Relaxed point defects in Mg2PtO4 (P1)

Each is one defect in a periodic cell, named by the atoms that it adds and removes. Nearby atoms may have rearranged, and its site needn't be the most stable one. Unless it was free, the lattice is the bulk crystal's, which may come from another functional.

O in place of one Pt atom (Mg32O65Pt15, charge -2), loosely relaxed in r2SCAN:
112
Lattice="-6.0198 -5.9118 -8.4796 0.0098 -12.01 0.0351 -6.1825 5.9004 8.4826" pbc="T T T"
Pt -6.094 -16.289 -8.329
O -6.173 -10.377 -6.379
O -6.239 -16.343 -6.327
Mg -7.624 -14.832 -6.2
O -6.265 -13.358 -6.187
Mg -7.599 -11.89 -6.182
Mg -7.607 -8.853 -6.213
O -6.259 -7.379 -6.243
Mg -7.622 -5.893 -6.237
Mg -4.52 -10.462 -5.272
Mg -4.629 -4.455 -5.288
O -7.688 -14.762 -4.159
Mg -6.143 -13.362 -4.205
Pt -3.057 -13.413 -4.179
O -7.666 -8.772 -4.19
Mg -6.151 -7.377 -4.221
Pt -3.053 -7.402 -4.191
O -7.689 -6 -4.189
O -4.557 -14.829 -4.061
O -7.704 -11.998 -4.133
O -4.549 -12.018 -4.09
O -4.567 -8.812 -4.067
O -4.567 -6.017 -4.132
Mg -7.738 -4.372 -3.14
Mg -7.784 -10.35 -3.03
O -9.324 -13.453 -2.065
O -5.958 -13.5 -2.146
O -3.192 -13.492 -2.109
Mg -4.643 -11.959 -2.076
O -3.207 -7.451 -2.12
O -9.33 -7.441 -2.108
O -5.989 -7.442 -2.126
Mg -4.638 -5.957 -2.126
Pt -4.613 -2.949 -2.093
O -9.411 -10.378 -2.03
O -6.017 -10.408 -1.968
Pt -4.628 -8.927 -2.049
O -3.215 -4.453 -1.962
O -9.353 -4.413 -1.956
O -6.039 -4.408 -1.994
O -3.232 -10.436 -1.937
Mg -7.631 -7.612 -1.058
Mg -7.585 -1.504 -1.099
Mg -1.505 -7.494 -1.044
Mg -1.539 -1.461 -1.029
O -4.563 -11.872 0.022
O -4.61 -9.059 0.001
O -11.022 -8.869 -0.023
O -10.746 -5.803 0.031
O -4.623 -5.833 0.008
O -10.739 -3.097 0.024
O -4.643 -3.117 -0.02
Pt -6.167 -10.518 0.095
Pt -3.109 -10.475 0.106
O -7.516 -9.081 0.141
O -1.635 -9.086 0.141
O -7.697 -5.83 0.086
O -1.585 -5.798 0.124
Pt -9.204 -4.489 0.089
Pt -6.166 -4.502 0.076
Pt -3.107 -4.479 0.088
Pt -0.072 -4.459 0.098
O -7.682 -3.159 0.108
O -1.604 -3.117 0.129
O -7.313 -0.088 0.118
O -1.588 -11.817 0.16
O -10.749 -11.707 0.3
O -9.484 -10.946 0.564
Mg -10.838 -7.436 1.299
Mg -4.723 -7.435 1.303
Mg -4.728 -1.387 1.289
Mg -10.79 -1.467 1.361
O -9.249 1.319 1.968
O -6.283 -10.541 2.111
O -3.013 -10.46 2.109
Mg -7.66 -8.983 2.122
O -9.079 -4.526 2.085
O -6.247 -4.545 2.078
O -2.991 -4.471 2.084
Mg -7.616 -0.11 2.112
O -9.146 -7.519 2.295
O -6.315 -7.497 2.293
O -3.054 -7.441 2.328
Mg -7.665 -6.051 2.255
Mg -7.637 -3.015 2.273
O -9.106 -1.554 2.284
O -6.277 -1.595 2.317
O -3.042 -1.466 2.289
Mg -4.602 -4.524 3.227
Mg -4.653 1.471 3.17
O -7.774 -8.922 4.231
O -7.786 -0.11 4.222
Mg -6.23 -7.481 4.274
Pt -3.162 -7.461 4.342
O -7.778 -6.127 4.319
O -7.765 -2.904 4.3
Mg -6.214 -1.481 4.282
Pt -3.151 -1.479 4.309
O -4.692 -6.113 4.381
O -4.628 -2.896 4.43
O -4.648 -0.079 4.366
O -4.666 -8.888 4.465
Mg -7.795 1.503 5.308
Mg -7.79 -4.492 5.394
Mg -4.663 -5.937 6.393
O -6.12 -1.467 6.351
Mg -4.741 -0.03 6.366
Pt -4.72 3.008 6.43
O -6.048 -7.494 6.469
Pt -4.729 -2.994 6.468
O -6.137 1.537 6.515
O -6.143 -4.471 6.572

O in place of one Pt atom (Mg32O65Pt15, charge -4), loosely relaxed in r2SCAN:
112
Lattice="-6.0198 -5.9118 -8.4796 0.0098 -12.01 0.0351 -6.1825 5.9004 8.4826" pbc="T T T"
O -6.155 -16.429 -6.387
O -6.161 -10.409 -6.384
O -6.262 -13.4 -6.273
O -6.264 -7.421 -6.252
Mg -7.6 -5.926 -6.255
Mg -7.558 -14.885 -6.219
Mg -7.59 -11.93 -6.248
Mg -7.619 -8.901 -6.233
Mg -4.524 -10.476 -5.266
Mg -4.5 -4.367 -5.274
O -4.519 -14.744 -4.262
O -7.699 -12.029 -4.253
O -7.66 -14.826 -4.198
Mg -6.045 -13.468 -4.238
Pt -9.133 -13.423 -4.162
O -7.664 -8.802 -4.186
Mg -6.136 -7.369 -4.225
Pt -3.054 -7.385 -4.185
O -7.708 -6.022 -4.226
O -4.566 -6.015 -4.178
Pt -3.03 -13.41 -4.149
O -4.53 -12.015 -4.097
O -4.562 -8.805 -4.073
Mg -7.649 -10.461 -3.11
Mg -7.684 -4.399 -3.094
O -6.469 -12.927 -2.31
O -3.01 -13.26 -2.156
Mg -4.659 -5.792 -2.151
Pt -4.605 -8.927 -2.065
O -9.303 -7.47 -2.128
O -5.959 -7.457 -2.131
O -3.215 -7.459 -2.141
O -9.322 -1.494 -2.109
Mg -4.603 -12.137 -2.048
O -9.311 -10.449 -1.954
O -5.994 -10.38 -1.941
O -3.23 -10.426 -1.932
O -6.261 -4.696 -1.876
O -3.086 -4.663 -1.878
O -9.351 -4.465 -1.948
O -5.733 -1.678 -1.219
Mg -1.528 -7.45 -1.1
Mg -7.586 -7.44 -1.085
Mg -1.542 -1.537 -1.095
Mg -7.654 -1.559 -0.963
O -10.706 -11.846 0.046
O -10.719 -9.116 0.006
O -4.618 -9.095 0.011
O -10.75 -5.874 0.023
O -4.629 -5.874 0.047
O -10.738 -3.11 0.016
O -4.58 -11.765 0.086
O -1.56 -11.808 0.136
Pt -9.179 -10.487 0.102
Pt -6.142 -10.477 0.105
Pt -3.073 -10.462 0.098
Pt -0.041 -10.482 0.097
O -7.676 -9.129 0.108
O -1.535 -9.109 0.101
O -1.536 -5.857 0.114
Pt -9.215 -4.528 0.109
Pt -6.164 -4.532 0.108
Pt -3.109 -4.526 0.093
Pt -0.067 -4.497 0.089
O -1.588 -3.159 0.126
O -7.676 -11.809 0.165
O -7.739 -5.874 0.159
O -7.723 -3.201 0.171
O -4.623 -3.278 0.251
Mg -4.759 -1.521 1.13
Mg -4.682 -7.417 1.314
Mg -10.803 -1.418 1.322
Mg -10.773 -7.455 1.368
O -9.056 -10.521 2.088
O -6.238 -10.496 2.114
O -2.956 -10.474 2.102
O -9.097 -4.51 2.104
O -2.965 -4.508 2.135
O -6.263 -4.517 2.162
O -6.318 -1.494 2.234
Mg -7.649 -0.015 2.245
Mg -7.664 -8.969 2.277
O -9.085 -7.509 2.259
O -6.289 -7.529 2.256
O -3.023 -7.517 2.307
Mg -7.651 -6.038 2.28
Mg -7.639 -3.005 2.27
O -9.113 -1.5 2.272
O -3.063 -1.471 2.256
Mg -4.601 -4.558 3.177
Mg -4.596 1.442 3.162
Mg -6.211 -1.477 4.231
O -7.699 -8.899 4.296
Mg -6.211 -7.484 4.279
O -7.684 -6.105 4.298
O -7.746 -2.883 4.309
Pt -3.144 -1.496 4.275
O -7.755 -0.11 4.277
O -4.621 -6.127 4.387
O -4.649 -2.909 4.416
O -4.645 -0.111 4.358
O -4.629 -8.93 4.455
Mg -7.808 -4.528 5.37
Mg -7.872 1.542 5.376
O -6.037 -7.559 6.426
Mg -4.699 -6.059 6.379
Pt -4.687 -3.034 6.416
O -6.057 -1.559 6.356
Mg -4.724 -0.047 6.366
Pt -4.709 2.956 6.426
O -6.092 -4.508 6.514
O -6.119 1.484 6.507

O in place of one Pt atom (Mg32O65Pt15, charge -1, atomic moments summing to 0.9 μB), loosely relaxed in r2SCAN:
112
Lattice="-6.0198 -5.9118 -8.4796 0.0098 -12.01 0.0351 -6.1825 5.9004 8.4826" pbc="T T T"
Pt -6.092 -16.305 -8.33
O -6.173 -10.38 -6.383
O -6.239 -16.347 -6.332
Mg -7.625 -14.836 -6.196
O -6.265 -13.366 -6.192
Mg -7.597 -11.893 -6.187
Mg -7.604 -8.857 -6.215
O -6.262 -7.38 -6.24
Mg -7.621 -5.896 -6.232
Mg -4.521 -10.466 -5.277
Mg -4.639 -4.452 -5.276
O -7.691 -14.761 -4.155
Mg -6.14 -13.365 -4.205
Pt -3.056 -13.412 -4.18
O -7.67 -8.771 -4.188
Mg -6.149 -7.377 -4.221
Pt -3.053 -7.404 -4.186
O -7.693 -6.004 -4.183
O -4.558 -14.824 -4.056
O -7.706 -11.999 -4.13
O -4.55 -12.02 -4.093
O -4.564 -8.814 -4.065
O -4.565 -6.019 -4.132
Mg -7.738 -4.373 -3.138
Mg -7.766 -10.35 -3.049
O -9.325 -13.451 -2.062
O -5.957 -13.492 -2.13
O -3.193 -13.489 -2.107
Mg -4.634 -11.959 -2.086
Pt -4.626 -8.931 -2.054
O -3.21 -7.459 -2.118
O -9.331 -7.446 -2.1
O -5.986 -7.447 -2.123
Mg -4.638 -5.954 -2.126
Pt -4.615 -2.946 -2.087
O -9.406 -10.364 -2.013
O -6.024 -10.411 -1.963
O -9.354 -4.415 -1.958
O -6.039 -4.406 -1.992
O -3.219 -4.449 -1.964
O -3.231 -10.437 -1.934
Mg -7.625 -7.573 -1.065
Mg -7.591 -1.522 -1.107
Mg -1.509 -7.495 -1.048
Mg -1.538 -1.468 -1.031
O -4.592 -11.852 0.031
O -4.632 -9.082 0.007
O -10.996 -8.891 -0.026
O -10.745 -5.807 0.026
O -4.624 -5.833 0.007
O -10.739 -3.099 0.022
O -4.64 -3.114 -0.016
Pt -6.183 -10.514 0.095
Pt -3.111 -10.475 0.111
O -7.497 -9.084 0.131
O -1.628 -9.101 0.136
O -7.694 -5.825 0.087
O -1.584 -5.799 0.118
Pt -9.208 -4.488 0.085
Pt -6.162 -4.497 0.076
Pt -3.109 -4.481 0.084
Pt -0.068 -4.462 0.093
O -7.683 -3.156 0.108
O -1.602 -3.122 0.127
O -7.351 -0.035 0.095
O -1.591 -11.813 0.158
O -10.742 -11.721 0.293
O -9.486 -10.939 0.568
Mg -10.836 -7.431 1.3
Mg -4.711 -7.426 1.304
Mg -4.707 -1.399 1.291
Mg -10.794 -1.487 1.369
O -9.258 1.327 1.958
O -6.299 -10.534 2.104
O -3.017 -10.463 2.109
Mg -7.663 -8.972 2.148
O -9.081 -4.52 2.081
O -6.248 -4.539 2.077
O -2.99 -4.473 2.081
Mg -7.628 -0.103 2.133
O -9.143 -7.521 2.292
O -6.314 -7.497 2.281
O -3.051 -7.445 2.331
Mg -7.668 -6.04 2.256
Mg -7.642 -3.012 2.266
O -6.284 -1.575 2.286
O -9.105 -1.542 2.285
O -3.038 -1.467 2.298
Mg -4.605 -4.523 3.214
Mg -4.656 1.473 3.174
O -7.771 -8.92 4.231
O -7.783 -0.111 4.229
Mg -6.23 -7.479 4.279
Pt -3.159 -7.458 4.343
O -7.775 -6.127 4.317
O -7.756 -2.897 4.296
Mg -6.213 -1.479 4.268
Pt -3.151 -1.479 4.315
O -4.673 -6.098 4.394
O -4.634 -2.897 4.439
O -4.654 -0.084 4.363
O -4.664 -8.884 4.465
Mg -7.797 1.507 5.313
Mg -7.789 -4.49 5.388
Mg -4.673 -5.958 6.41
O -6.102 -1.5 6.354
Mg -4.741 -0.027 6.363
Pt -4.718 3.004 6.432
O -6.049 -7.499 6.465
Pt -4.719 -3.002 6.472
O -6.135 1.534 6.511
O -6.131 -4.477 6.573

O in place of one Pt atom (Mg32O65Pt15, charge -3, atomic moments summing to 0.9 μB), loosely relaxed in r2SCAN:
112
Lattice="-6.0198 -5.9118 -8.4796 0.0098 -12.01 0.0351 -6.1825 5.9004 8.4826" pbc="T T T"
Pt -6.057 -16.392 -8.383
O -6.15 -16.426 -6.385
O -6.16 -10.416 -6.387
O -6.239 -13.411 -6.256
Mg -7.584 -11.936 -6.25
O -6.263 -7.421 -6.255
Mg -7.6 -5.929 -6.254
Mg -7.56 -14.888 -6.219
Mg -7.615 -8.903 -6.234
Mg -4.524 -10.475 -5.266
Mg -4.501 -4.396 -5.285
O -7.701 -12.027 -4.251
O -7.657 -14.824 -4.196
O -4.492 -14.735 -4.249
Mg -6.075 -13.451 -4.232
Pt -9.135 -13.423 -4.157
O -7.665 -8.804 -4.191
Mg -6.137 -7.373 -4.227
Pt -3.052 -7.387 -4.187
O -7.709 -6.025 -4.223
O -4.564 -6.015 -4.171
Pt -3.048 -13.425 -4.128
O -4.535 -12.027 -4.087
O -4.56 -8.807 -4.068
Mg -7.655 -10.454 -3.11
Mg -7.694 -4.401 -3.096
O -6.458 -12.941 -2.303
O -3.017 -13.265 -2.176
Mg -4.658 -5.801 -2.151
Pt -4.605 -8.921 -2.061
O -9.306 -7.478 -2.128
O -5.957 -7.453 -2.127
O -3.21 -7.455 -2.141
O -9.321 -1.496 -2.107
Mg -4.622 -12.1 -2.036
O -9.311 -10.45 -1.949
O -5.997 -10.371 -1.94
O -3.227 -10.428 -1.934
O -6.245 -4.665 -1.882
O -3.102 -4.618 -1.887
O -9.354 -4.461 -1.947
O -5.714 -1.684 -1.221
Mg -7.589 -7.454 -1.088
Mg -1.523 -7.464 -1.098
Mg -1.532 -1.536 -1.079
Mg -7.652 -1.552 -0.954
O -10.706 -11.844 0.047
O -10.718 -9.113 0.008
O -4.616 -9.089 0.015
O -10.748 -5.871 0.02
O -4.628 -5.87 0.037
O -10.739 -3.114 0.016
O -4.58 -11.761 0.085
O -1.562 -11.805 0.127
Pt -9.183 -10.485 0.104
Pt -6.14 -10.472 0.107
Pt -3.075 -10.456 0.099
O -7.679 -9.125 0.118
O -1.534 -9.11 0.106
O -1.543 -5.853 0.105
Pt -9.217 -4.525 0.107
Pt -6.157 -4.526 0.1
Pt -3.115 -4.524 0.084
Pt -0.065 -4.498 0.086
O -1.591 -3.16 0.121
O -7.675 -11.801 0.166
O -7.734 -5.871 0.15
O -4.62 -3.274 0.228
O -7.719 -3.203 0.166
Mg -4.758 -1.51 1.139
Mg -10.769 -7.441 1.346
Mg -4.681 -7.414 1.32
Mg -10.803 -1.421 1.319
O -9.058 -10.505 2.092
O -6.237 -10.495 2.117
O -2.953 -10.477 2.1
O -9.094 -4.519 2.103
O -2.965 -4.518 2.113
O -6.258 -4.523 2.152
O -6.32 -1.498 2.229
Mg -7.649 -0.016 2.245
Mg -7.654 -8.975 2.279
O -9.097 -7.503 2.312
O -6.296 -7.525 2.261
O -3.017 -7.516 2.309
Mg -7.643 -6.032 2.269
Mg -7.642 -3.003 2.264
O -9.115 -1.499 2.272
O -3.064 -1.479 2.254
Mg -4.593 -4.56 3.177
Mg -4.591 1.438 3.163
Mg -6.209 -1.482 4.228
O -7.717 -8.9 4.308
Mg -6.205 -7.489 4.279
O -7.733 -6.132 4.297
O -7.748 -2.887 4.3
Pt -3.145 -1.5 4.273
O -7.755 -0.115 4.278
O -4.627 -6.128 4.385
O -4.647 -2.915 4.416
O -4.645 -0.115 4.356
O -4.63 -8.931 4.455
Mg -7.806 -4.521 5.363
Mg -7.849 1.522 5.379
O -6.044 -7.559 6.421
Mg -4.696 -6.06 6.381
Pt -4.689 -3.039 6.415
O -6.056 -1.564 6.355
Mg -4.723 -0.05 6.361
Pt -4.71 2.957 6.427
O -6.097 -4.513 6.514
O -6.117 1.484 6.507

Mg in place of one O atom (Mg33O63Pt16, charge +2), loosely relaxed in r2SCAN:
112
Lattice="-6.0198 -5.9118 -8.4796 0.0098 -12.01 0.0351 -6.1825 5.9004 8.4826" pbc="T T T"
O -5.978 -16.309 -6.441
O -6.025 -10.507 -6.406
Mg -7.564 -14.893 -6.274
O -6.044 -13.444 -6.314
Mg -7.588 -11.924 -6.26
Mg -7.567 -8.85 -6.226
O -6.182 -7.4 -6.201
Mg -7.551 -5.926 -6.248
Mg -4.505 -4.673 -5.159
Mg -4.486 -10.103 -5.149
O -7.618 -14.799 -4.252
O -4.569 -11.95 -4.283
Mg -6.144 -13.405 -4.2
Pt -3.07 -13.396 -4.211
O -7.654 -12.048 -4.234
O -7.644 -8.793 -4.199
O -7.684 -6.014 -4.191
O -4.567 -14.84 -4.095
Mg -6.174 -7.364 -4.14
Pt -3.053 -7.376 -4.106
O -4.591 -6.072 -3.958
O -4.599 -8.691 -3.931
Mg -7.681 -10.408 -3.15
Mg -7.701 -4.368 -3.158
O -9.286 -13.513 -2.169
O -3.201 -13.444 -2.165
Mg -4.628 -11.916 -2.15
O -5.966 -13.429 -2.133
O -9.328 -7.535 -2.089
Pt -4.621 -2.916 -2.093
O -9.329 -10.539 -2.016
O -3.23 -10.422 -1.955
Pt -4.627 -8.907 -1.968
O -3.198 -7.454 -2.034
O -6.006 -7.448 -1.977
Mg -4.649 -5.953 -2.003
O -9.314 -4.426 -1.983
O -6.031 -4.372 -1.969
O -3.237 -4.409 -1.96
O -6.027 -10.397 -1.95
Mg -7.613 -1.494 -1.101
Mg -1.52 -1.489 -1.115
Mg -7.67 -7.522 -0.992
Mg -1.472 -7.516 -1.019
O -10.721 -11.918 -0.086
O -10.732 -3.083 -0.059
O -4.619 -11.813 0.043
Pt -12.144 -10.516 -0.015
Pt -9.308 -10.515 -0.011
O -10.725 -5.784 -0.017
Pt -9.201 -4.454 0.042
Pt -0.052 -4.443 0.042
O -4.623 -3.077 -0.023
O -7.698 -11.826 0.137
O -1.565 -11.831 0.12
Pt -6.183 -10.499 0.112
Pt -3.065 -10.498 0.099
O -7.754 -9.186 0.109
O -1.507 -9.177 0.099
O -4.626 -9.149 0.067
O -7.69 -5.779 0.1
O -4.622 -5.781 0.067
O -1.564 -5.784 0.098
Pt -6.164 -4.447 0.09
Pt -3.086 -4.45 0.083
O -7.692 -3.103 0.122
O -1.574 -3.098 0.113
Mg -4.69 -7.416 1.314
Mg -10.785 -1.43 1.259
Mg -4.68 -1.392 1.308
Mg -10.777 -8.825 1.752
O -9.278 -10.366 2.031
Mg -10.791 -6.212 1.968
O -6.292 -10.517 2.114
O -2.919 -10.51 2.09
O -9.209 -4.599 2.062
O -6.277 -4.481 2.093
O -2.93 -4.468 2.077
Mg -7.673 -8.989 2.21
O -9.274 -7.519 2.221
O -6.365 -7.513 2.184
O -2.962 -7.495 2.232
Mg -7.644 -6.01 2.222
Mg -7.662 -2.95 2.248
O -6.319 -1.492 2.233
Mg -7.671 -0.025 2.237
O -9.163 -1.472 2.345
O -3.004 -1.467 2.302
Mg -4.594 1.414 3.143
Mg -4.586 -4.537 3.16
O -7.799 -8.891 4.241
Mg -6.223 -7.508 4.202
Pt -3.112 -7.518 4.25
O -4.636 -6.154 4.275
O -7.787 -6.128 4.254
O -7.769 -2.883 4.268
Mg -6.213 -1.478 4.261
Pt -3.132 -1.496 4.316
O -7.772 -0.1 4.287
O -4.626 -8.928 4.375
O -4.626 -2.894 4.424
O -4.64 -0.121 4.368
Mg -7.801 -4.491 5.338
Mg -7.801 1.539 5.34
O -6.08 -7.593 6.312
Mg -4.71 -6.124 6.265
Pt -4.702 2.963 6.345
O -6.097 -4.591 6.449
Pt -4.697 -3.136 6.445
O -6.046 -1.624 6.391
Mg -4.714 -0.09 6.369
O -6.127 1.51 6.486

Mg in place of one O atom (Mg33O63Pt16, charge +4), loosely relaxed in r2SCAN:
112
Lattice="-6.0198 -5.9118 -8.4796 0.0098 -12.01 0.0351 -6.1825 5.9004 8.4826" pbc="T T T"
O -6.22 -10.387 -6.377
O -6.222 -16.394 -6.34
O -6.314 -7.407 -6.272
Mg -7.527 -14.876 -6.162
O -6.282 -13.366 -6.226
Mg -7.57 -11.857 -6.171
Mg -7.595 -5.911 -6.211
Mg -4.597 -10.397 -5.263
Mg -4.59 -4.447 -5.284
O -7.73 -14.721 -4.158
Pt -3.046 -13.35 -4.179
Mg -6.16 -13.34 -4.196
O -7.717 -11.984 -4.161
O -7.702 -8.792 -4.23
Mg -6.179 -7.393 -4.242
O -7.717 -6.023 -4.179
O -4.602 -6.036 -4.165
O -4.552 -14.753 -4.1
O -4.561 -11.998 -4.113
Pt -3.068 -7.372 -4.149
O -4.57 -8.785 -4.03
Mg -7.807 -4.36 -3.171
Mg -7.732 -10.349 -3.1
Mg -4.706 -5.906 -2.208
O -3.217 -13.469 -2.12
O -9.343 -13.395 -2.054
O -5.988 -13.443 -2.081
Mg -4.645 -11.945 -2.103
O -9.298 -7.467 -2.113
O -6.006 -7.466 -2.109
Pt -4.651 -2.926 -2.147
Pt -4.648 -8.934 -2.05
O -3.252 -7.452 -2.004
O -6.095 -4.373 -2.03
O -3.245 -4.417 -2.044
O -9.324 -10.407 -1.892
O -6.052 -10.418 -1.924
O -3.233 -10.434 -1.918
O -9.371 -4.377 -1.929
Mg -1.44 -7.52 -1.15
Mg -7.632 -7.477 -1.057
Mg -7.636 -1.471 -1.081
Mg -1.587 -1.481 -0.957
O -4.698 -5.788 -0.119
O -4.666 -3.178 -0.129
O -10.744 -5.794 0.049
Pt -6.226 -4.477 0.03
Pt -3.128 -4.492 0.007
O -10.79 -3.108 0.035
O -10.744 -11.762 0.097
Pt -6.169 -10.451 0.119
Pt -3.119 -10.488 0.11
Pt -9.217 -10.446 0.138
Pt -0.081 -10.429 0.139
O -10.744 -9.077 0.053
O -4.63 -9.079 0.058
O -1.655 -5.868 0.11
Pt -0.103 -4.481 0.108
Pt -9.244 -4.437 0.11
O -1.642 -3.153 0.13
O -7.702 -3.091 0.144
O -7.682 -11.772 0.174
O -4.649 -11.836 0.151
O -1.6 -11.774 0.164
O -7.663 -9.084 0.205
O -1.661 -9.077 0.16
O -7.731 -5.798 0.157
Mg -3.789 -7.31 0.542
Mg -4.726 -1.742 1.103
Mg -10.798 -7.371 1.356
Mg -10.829 -1.385 1.354
O -3.053 -4.513 2.018
O -9.127 -10.524 2.14
O -3.112 -10.512 2.135
O -6.284 -4.502 2.055
O -9.174 -4.353 2.106
O -6.119 -10.283 2.151
Mg -1.621 -2.964 2.244
O -6.186 -1.289 2.25
Mg -7.858 -9.072 2.308
O -3.248 -7.625 2.342
O -9.013 -7.426 2.283
Mg -7.863 -5.77 2.301
Mg -7.661 -2.892 2.262
O -9.122 -1.458 2.332
O -3.199 -1.355 2.278
Mg -7.739 0.008 2.278
Mg -4.707 0.204 2.542
Mg -4.463 -9.213 2.69
Mg -4.633 -4.559 3.205
O -7.661 -8.781 4.245
O -7.741 -6.072 4.267
O -7.728 -2.835 4.292
Mg -6.229 -1.463 4.342
Pt -3.162 -1.493 4.33
O -7.775 -0.091 4.306
Pt -3.189 -7.415 4.397
O -4.747 -6.085 4.431
O -4.662 -2.907 4.444
O -4.655 -0.108 4.414
O -4.747 -8.735 4.526
Mg -6.306 -7.369 4.653
Mg -7.758 1.579 5.317
Mg -7.794 -4.437 5.377
Pt -4.692 -3.004 6.449
O -6.014 -1.513 6.385
Mg -4.71 0.011 6.378
Mg -4.728 -5.967 6.469
O -6.133 1.549 6.539
Pt -4.746 3.026 6.483
O -6.136 -4.444 6.568
O -6.099 4.525 6.565

Mg in place of one O atom (Mg33O63Pt16, charge -2, atomic moments summing to 1.9 μB), loosely relaxed in r2SCAN:
112
Lattice="-6.0198 -5.9118 -8.4796 0.0098 -12.01 0.0351 -6.1825 5.9004 8.4826" pbc="T T T"
Pt -6.005 -16.356 -8.373
Pt -6.071 -10.448 -8.367
O -6.153 -16.42 -6.351
Mg -4.773 -12.297 -6.304
O -6.043 -10.54 -6.346
Mg -7.559 -5.914 -6.256
Mg -7.564 -14.906 -6.217
O -6.293 -13.389 -6.15
Mg -7.557 -8.86 -6.173
O -6.177 -7.435 -6.186
Mg -4.511 -4.379 -5.343
Mg -4.457 -10.106 -5.177
O -4.587 -11.945 -4.253
O -7.727 -14.82 -4.154
Pt -3.096 -13.403 -4.219
Mg -6.097 -7.27 -4.197
Pt -3.015 -7.341 -4.173
O -4.629 -14.787 -4.064
Mg -6.233 -13.448 -4.144
O -7.742 -12.04 -4.133
O -7.611 -8.766 -4.126
O -7.665 -6.006 -4.131
O -4.479 -5.915 -4.094
O -4.567 -8.651 -3.99
Mg -7.765 -10.397 -3.086
Mg -7.681 -4.384 -3.069
O -3.168 -13.351 -2.208
O -5.963 -13.417 -2.106
Mg -4.645 -11.894 -2.137
O -9.358 -7.53 -2.079
O -3.162 -7.397 -2.091
O -5.884 -7.341 -2.098
Mg -4.567 -5.827 -2.074
Pt -4.556 -2.84 -2.066
O -9.338 -1.517 -2.115
O -9.388 -10.489 -1.955
O -3.24 -10.401 -1.952
O -6.021 -10.333 -1.979
Pt -4.588 -8.856 -2.017
O -9.375 -4.51 -1.964
O -5.97 -4.306 -1.956
O -3.143 -4.329 -1.941
Mg -7.542 -7.542 -1.237
Mg -1.48 -7.535 -0.99
Mg -7.589 -1.588 -1.032
Mg -1.595 -1.507 -1.03
O -4.089 -2.702 -0.103
O -10.737 -11.878 0.019
O -4.646 -11.794 0.022
O -4.631 -9.042 0.019
O -4.547 -5.721 0.038
O -10.726 -3.14 0.001
O -7.514 -11.947 0.094
Pt -9.295 -10.474 0.077
Pt -6.166 -10.478 0.085
Pt -3.103 -10.486 0.115
O -7.737 -9.122 0.074
O -8.241 -6.366 0.142
O -10.815 -6.015 0.082
Pt -9.27 -4.651 0.071
Pt -6.174 -4.499 0.08
Pt -3.02 -4.39 0.106
O -7.797 -3.272 0.094
O -1.781 0.059 0.142
O -1.583 -9.149 0.16
O -1.584 -5.86 0.164
O -1.439 -3.113 0.183
Mg -9.703 -7.804 0.295
Mg -4.732 -7.351 1.281
Mg -10.785 -1.387 1.273
Mg -4.642 -1.404 1.291
O -9.063 -10.555 2.084
O -6.237 -10.547 2.087
O -2.976 -10.498 2.104
Mg -7.663 -6.099 2.146
O -9.23 -4.707 2.073
O -6.314 -4.6 2.101
O -2.929 -4.455 2.109
Mg -7.66 -9.066 2.25
O -9.291 -7.571 2.233
O -6.352 -7.58 2.238
Mg -7.636 -3.049 2.202
O -6.312 -1.565 2.184
Mg -7.646 -0.074 2.152
O -3.084 -7.498 2.323
Mg -1.661 -6.044 2.288
O -9.133 -1.569 2.296
O -2.976 -1.462 2.335
Mg -4.635 -4.543 3.143
Mg -4.603 1.441 3.159
Mg -6.248 -7.491 4.249
O -7.798 -6.139 4.24
O -7.802 -2.93 4.239
O -4.61 -2.885 4.235
Mg -6.188 -1.552 4.2
O -7.691 -0.121 4.233
O -7.808 -8.893 4.273
Pt -3.189 -7.516 4.332
Pt -3.132 -1.502 4.315
O -4.654 -0.133 4.327
O -4.691 -8.939 4.445
O -4.688 -6.131 4.363
Mg -7.783 1.499 5.308
Mg -7.782 -4.518 5.358
O -6.124 -1.581 6.335
Mg -4.773 -0.105 6.313
Mg -4.762 -6.078 6.391
Pt -4.733 2.937 6.418
O -6.116 4.403 6.361
O -6.162 -4.565 6.531
Pt -4.768 -3.098 6.485
O -6.144 1.459 6.538
